Relaxed surfaces of CaPdAl (Pbcm)

Miller indices refer to the conventional cell with roughly a = 5.7 Å, b = 7.9 Å, c = 5.6 Å. A slab's termination, or an adsorbate's site, needn't be the most stable one. Unless it was free, the lattice is the bulk crystal's, which may come from another functional.

A (100) slab with CO added as an adsorbate (Al8CCa8OPd8), relaxed in r2SCAN with the first 14 atoms held:
26
Lattice="5.5787 0 0 0 7.8594 0 0 0 24.8694" pbc="T T F"
Ca 4.184 4.556 6.285
Ca 1.395 7.233 6.285
Pd 1.395 4.136 7.532
Pd 4.184 7.653 7.532
Al 0 1.965 7.772
Al 2.789 1.965 7.772
Al 0 5.895 8.868
Al 2.789 5.895 8.868
Pd 1.395 0.176 9.072
Pd 4.184 3.754 9.072
Ca 4.184 0.747 10.388
Ca 1.395 3.182 10.388
Ca 4.184 4.677 11.981
Ca 1.395 7.112 11.981
Pd 1.402 4.107 13.334
Pd 4.257 7.704 13.328
Al 2.788 1.939 13.538
Al 5.577 1.994 13.519
Al 2.797 5.95 14.549
Al 5.556 5.887 14.567
Pd 4.177 3.767 14.788
Pd 1.315 0.195 14.961
Ca 1.451 3.406 16.139
Ca 4.199 0.75 16.255
C 1.323 0.925 16.783
O 2.238 1.448 17.465

A (100) slab with CO added as an adsorbate (Al8CCa8OPd8), relaxed in r2SCAN with the first 14 atoms held:
26
Lattice="5.5787 0 0 0 7.8594 0 0 0 24.8694" pbc="T T F"
Ca 4.184 4.556 6.285
Ca 1.395 7.233 6.285
Pd 1.395 4.136 7.532
Pd 4.184 7.653 7.532
Al 0 1.965 7.772
Al 2.789 1.965 7.772
Al 0 5.895 8.868
Al 2.789 5.895 8.868
Pd 1.395 0.176 9.072
Pd 4.184 3.754 9.072
Ca 4.184 0.747 10.388
Ca 1.395 3.182 10.388
Ca 4.184 4.677 11.981
Ca 1.395 7.112 11.981
Pd 1.395 4.081 13.281
Pd 4.184 7.696 13.332
Al 0.008 1.951 13.579
Al 2.781 1.951 13.579
Al 0.003 5.894 14.505
Al 2.786 5.894 14.505
Pd 4.184 3.754 14.807
Pd 1.395 0.225 15.108
Ca 4.184 0.656 16.138
Ca 1.395 3.439 16.118
C 1.395 0.893 16.892
O 1.395 1.701 17.806
